Relaxed structures: P4/mmm NbRu(101) on R-3m PdCoO2(0001)

5 cells of NbRu(101) on 10 of PdCoO2(0001), with [1-2-1] along [41-50]; the film is strained by +1.5% and −2.3% in the plane and +0.5% along its normal. The learned potential PET-MAD placed the film on the substrate, for up to three pairs of terminations. DFT then relaxed up to 6 Å on each side of the interface, with the rest of the substrate held and the rest of the film rigid, and the same atoms of each slab alone.

The interface (20 Co, 30 Nb, 40 O, 20 Pd and 30 Ru atoms), relaxed in r2SCAN+rVV10:
140
Lattice="-1.4085 7.3188 0 -8.4511 -4.8792 0 0 0 38.4" pbc="T T F"
O -7.042 -4.059 7.498
O -8.45 -1.619 7.498
O -5.633 -1.619 7.498
O -2.816 -1.619 7.498
O -7.042 0.821 7.498
O -4.225 0.821 7.498
O -1.407 0.821 7.498
O -5.633 3.26 7.498
O -2.816 3.26 7.498
O -1.407 5.7 7.498
Co -8.451 -3.245 8.364
Co -5.634 -3.245 8.364
Co -7.043 -0.806 8.364
Co -4.226 -0.806 8.364
Co -1.409 -0.806 8.364
Co -8.451 1.634 8.364
Co -5.634 1.634 8.364
Co -2.817 1.634 8.364
Co -4.226 4.073 8.364
Co -1.409 4.073 8.364
O -8.45 -4.872 9.351
O -7.041 -2.432 9.351
O -4.224 -2.432 9.351
O -8.45 0.007 9.351
O -5.633 0.007 9.351
O -2.816 0.007 9.351
O -7.041 2.447 9.351
O -4.224 2.447 9.351
O -1.407 2.447 9.351
O -2.816 4.886 9.351
Pd -8.448 -4.877 11.314
Pd -7.04 -2.437 11.314
Pd -4.223 -2.437 11.314
Pd -8.448 0.003 11.314
Pd -5.631 0.003 11.314
Pd -2.814 0.003 11.314
Pd -7.04 2.442 11.314
Pd -4.223 2.442 11.314
Pd -1.406 2.442 11.314
Pd -2.814 4.882 11.314
O -7.041 -2.44 13.302
O -8.449 0.003 13.305
O -5.628 0.011 13.304
O -2.813 -0.003 13.312
O -0.002 0.001 13.312
O -7.043 2.443 13.306
O -4.221 2.444 13.31
O -1.412 2.432 13.312
O -5.625 4.882 13.306
O -2.815 4.876 13.313
Co -7.043 -4.063 14.269
Co -8.451 -1.631 14.26
Co -5.629 -1.624 14.252
Co -7.042 0.821 14.263
Co -4.22 0.817 14.269
Co -1.408 0.807 14.28
Co -5.631 3.256 14.264
Co -2.817 3.251 14.276
Co -4.222 5.691 14.275
Co -1.404 5.693 14.27
O -8.453 -3.251 15.236
O -5.635 -3.244 15.212
O -7.04 -0.822 15.196
O -4.216 -0.805 15.222
O -8.453 1.632 15.233
O -5.626 1.638 15.23
O -2.817 1.621 15.242
O -4.231 4.057 15.238
O -1.4 4.067 15.225
O -2.808 6.496 15.243
Pd -5.72 -2.947 17.322
Pd -7.047 -0.571 17.264
Pd -4.112 -0.646 17.322
Pd -1.291 3.885 17.328
Pd -8.441 -3.343 17.389
Pd -2.738 1.647 17.372
Pd -8.476 1.702 17.383
Pd -5.735 1.695 17.353
Pd -4.354 3.958 17.359
Pd -2.796 6.176 17.364
Nb -7.352 -1.876 19.38
Nb -1.15 5.284 19.446
Nb -2.164 -0.042 19.526
Nb -4.25 1.661 19.545
Nb -6.335 3.471 19.496
Ru -6.936 0.801 19.616
Ru -4.868 -1.19 19.653
Ru -1.614 2.567 19.661
Ru -3.754 4.639 19.73
Ru -7.757 -4.415 19.766
Ru -8.509 -0.773 21.638
Ru -6.26 -2.747 21.694
Nb -3.637 -1.718 21.795
Nb -0.369 1.53 21.796
Nb -2.681 3.614 21.762
Ru -2.2 6.216 21.829
Nb -5.785 -0.021 21.902
Ru -2.982 0.942 21.94
Nb -7.874 1.861 21.883
Ru -5.281 2.832 21.875
Ru -7.651 -4.243 24.013
Nb -7.194 -1.421 24.041
Ru -1.488 2.581 23.994
Nb -1.725 -0.064 24.117
Nb -9.268 0.316 24.085
Nb -4.09 2.089 24.106
Nb -6.505 4.145 24.05
Ru -3.676 4.662 24.074
Ru -4.352 -0.532 24.243
Ru -6.617 1.405 24.248
Nb -8.543 -2.929 26.374
Ru -5.867 -2.197 26.374
Nb -3.191 -1.465 26.374
Ru -8.121 -0.245 26.374
Nb -5.445 0.486 26.374
Ru -2.768 1.218 26.374
Nb -7.698 2.438 26.374
Ru -5.022 3.17 26.374
Nb -2.346 3.902 26.374
Ru -1.923 6.585 26.374
Nb -6.91 -1.112 28.625
Nb -1.558 0.351 28.625
Nb -9.164 0.839 28.625
Nb -3.811 2.303 28.625
Nb -6.065 4.255 28.625
Ru -7.311 -3.781 28.735
Ru -4.212 -0.365 28.735
Ru -6.466 1.586 28.735
Ru -1.114 3.05 28.735
Ru -3.367 5.002 28.735
Ru -5.766 -2.078 30.702
Ru -8.02 -0.126 30.702
Ru -2.668 1.338 30.702
Ru -4.921 3.29 30.702
Ru -1.823 6.705 30.702
Nb -8.456 -2.82 30.952
Nb -3.104 -1.356 30.952
Nb -5.357 0.596 30.952
Nb -7.611 2.548 30.952
Nb -2.258 4.011 30.952

The strained slab of P4/mmm NbRu(101) alone (30 Nb and 30 Ru atoms), relaxed in r2SCAN+rVV10:
60
Lattice="-1.4085 7.3188 0 -8.4511 -4.8792 0 0 0 25.6" pbc="T T F"
Nb -1.11 5.187 7.039
Nb -7.338 -1.66 7.081
Nb -1.992 -0.175 7.059
Nb -6.527 3.71 7.141
Nb -4.271 1.775 7.17
Ru -7.768 -4.376 7.336
Ru -1.569 2.471 7.306
Ru -3.839 4.478 7.309
Ru -4.674 -0.843 7.352
Ru -6.914 1.062 7.411
Ru -2.335 6.121 9.246
Ru -6.281 -2.667 9.296
Ru -8.554 -0.76 9.251
Nb -2.676 3.524 9.341
Nb -3.597 -1.794 9.373
Ru -3.102 0.848 9.398
Nb -0.394 1.454 9.415
Ru -5.365 2.812 9.431
Nb -5.861 0.052 9.558
Nb -8.048 1.903 9.563
Ru -1.519 2.575 11.568
Ru -3.795 4.565 11.56
Nb -7.331 -1.275 11.663
Nb -1.69 -0.147 11.698
Nb -9.446 0.443 11.687
Nb -4.042 2.008 11.698
Nb -6.453 4.15 11.655
Ru -7.564 -4.041 11.772
Ru -4.432 -0.581 11.78
Ru -6.623 1.46 11.849
Nb -8.552 -2.86 13.968
Ru -5.876 -2.128 13.968
Nb -3.2 -1.396 13.968
Ru -8.13 -0.176 13.968
Nb -5.454 0.556 13.968
Ru -2.777 1.288 13.968
Nb -7.707 2.507 13.968
Ru -5.031 3.239 13.968
Nb -2.355 3.971 13.968
Ru -1.932 6.655 13.968
Nb -6.919 -1.043 16.22
Nb -1.567 0.421 16.22
Nb -9.173 0.909 16.22
Nb -3.82 2.372 16.22
Nb -6.074 4.324 16.22
Ru -7.32 -3.712 16.329
Ru -4.221 -0.296 16.329
Ru -6.475 1.656 16.329
Ru -1.123 3.119 16.329
Ru -3.376 5.071 16.329
Ru -5.775 -2.008 18.297
Ru -8.029 -0.057 18.297
Ru -2.677 1.407 18.297
Ru -4.93 3.359 18.297
Ru -1.832 6.774 18.297
Nb -8.465 -2.75 18.547
Nb -3.112 -1.287 18.547
Nb -5.366 0.665 18.547
Nb -7.62 2.617 18.547
Nb -2.267 4.081 18.547

The interface (20 Co, 30 Nb, 40 O, 20 Pd and 30 Ru atoms), relaxed in r2SCAN+rVV10:
140
Lattice="-1.4085 7.3188 0 -8.4511 -4.8792 0 0 0 38.4" pbc="T T F"
Pd -8.441 -4.865 7.599
Pd -7.033 -2.426 7.599
Pd -4.216 -2.426 7.599
Pd -8.441 0.014 7.599
Pd -5.624 0.014 7.599
Pd -2.807 0.014 7.599
Pd -7.033 2.454 7.599
Pd -4.216 2.454 7.599
Pd -1.399 2.454 7.599
Pd -2.807 4.893 7.599
O -7.045 -2.437 9.663
O -4.228 -2.437 9.663
O -8.453 0.003 9.663
O -5.636 0.003 9.663
O -2.819 0.003 9.663
O -0.002 0.003 9.663
O -7.045 2.442 9.663
O -4.228 2.442 9.663
O -1.411 2.442 9.663
O -2.819 4.882 9.663
Co -7.046 -4.064 10.602
Co -8.454 -1.624 10.602
Co -5.637 -1.624 10.602
Co -2.82 -1.624 10.602
Co -7.046 0.815 10.602
Co -4.229 0.815 10.602
Co -1.411 0.815 10.602
Co -5.637 3.255 10.602
Co -2.82 3.255 10.602
Co -1.411 5.695 10.602
O -8.454 -3.251 11.557
O -5.636 -3.251 11.557
O -7.045 -0.811 11.557
O -4.228 -0.811 11.557
O -1.411 -0.811 11.557
O -8.454 1.629 11.557
O -5.636 1.629 11.557
O -2.82 1.629 11.557
O -4.228 4.068 11.557
O -1.411 4.068 11.557
Pd -8.463 -3.254 13.541
Pd -7.046 -0.81 13.549
Pd -1.418 -0.815 13.548
Pd -2.829 1.629 13.542
Pd -4.235 4.077 13.545
Pd -1.421 4.061 13.546
Pd -4.239 -0.817 13.554
Pd -8.461 1.634 13.551
Pd -5.65 1.609 13.555
Pd -7.044 4.046 13.553
O -8.475 -3.259 15.538
O -2.834 1.621 15.542
O -4.239 4.078 15.55
O -1.434 4.057 15.55
O -7.04 -0.806 15.552
O -4.251 -0.82 15.572
O -8.465 1.637 15.564
O -5.665 1.592 15.573
O -7.036 4.023 15.565
O -2.831 6.494 15.555
Co -7.056 -2.462 16.465
Co -4.224 -2.439 16.509
Co -8.466 -0.005 16.481
Co -5.646 -0.007 16.545
Co -2.831 -0.012 16.494
Co -0.006 0.01 16.5
Co -7.067 2.409 16.536
Co -4.236 2.432 16.451
Co -1.433 2.44 16.496
Co -2.842 4.869 16.514
O -7.048 -4.021 17.533
O -8.428 -1.618 17.474
O -1.437 0.815 17.478
O -2.863 3.221 17.54
O -4.222 5.68 17.523
O -1.42 5.691 17.514
O -5.705 -1.687 17.596
O -7.077 0.725 17.593
O -4.217 0.858 17.601
O -5.659 3.252 17.583
Nb -7.471 -0.96 19.208
Nb -4.369 2.405 19.182
Nb -6.727 4.239 19.218
Nb -2.218 0.448 19.297
Nb -1.334 5.819 19.524
Ru -1.714 3.203 19.707
Ru -4.052 5.215 19.692
Ru -7.857 -3.803 19.772
Ru -4.861 -0.229 19.828
Ru -7.115 1.539 19.843
Ru -5.521 3.433 21.54
Ru -6.377 -1.988 21.583
Ru -3.288 1.47 21.597
Nb -0.633 2.063 21.689
Nb -2.949 4.042 21.693
Nb -3.815 -1.264 21.794
Ru -1.118 -0.586 21.751
Ru -8.688 -0.132 21.764
Nb -5.985 0.742 21.917
Nb -8.205 2.656 21.901
Nb -7.576 -1.47 23.931
Ru -1.821 2.995 23.912
Ru -4.086 4.988 23.931
Nb -2.526 0.399 24.01
Nb -4.631 2.269 24.013
Nb -6.728 3.969 23.984
Nb -1.544 5.558 24.014
Ru -8.236 -4.053 24.116
Ru -5.083 -0.58 24.127
Ru -7.431 1.245 24.181
Ru -6.775 -2.478 26.297
Nb -4.099 -1.746 26.297
Ru -9.028 -0.526 26.297
Nb -6.352 0.205 26.297
Ru -3.676 0.937 26.297
Nb -1 1.669 26.297
Nb -8.606 2.157 26.297
Ru -5.93 2.889 26.297
Nb -3.254 3.621 26.297
Ru -2.831 6.305 26.297
Nb -7.986 -1.611 28.549
Nb -2.633 -0.147 28.549
Nb -4.887 1.804 28.549
Nb -7.141 3.756 28.549
Nb -1.788 5.22 28.549
Ru -8.43 -4.31 28.658
Ru -5.331 -0.894 28.658
Ru -7.585 1.057 28.658
Ru -2.232 2.521 28.658
Ru -4.486 4.473 28.658
Ru -6.876 -2.598 30.625
Ru -9.129 -0.646 30.625
Ru -3.777 0.818 30.625
Ru -6.031 2.769 30.625
Ru -2.932 6.185 30.625
Nb -4.186 -1.856 30.876
Nb -6.44 0.096 30.876
Nb -1.087 1.56 30.876
Nb -8.693 2.048 30.876
Nb -3.341 3.512 30.876
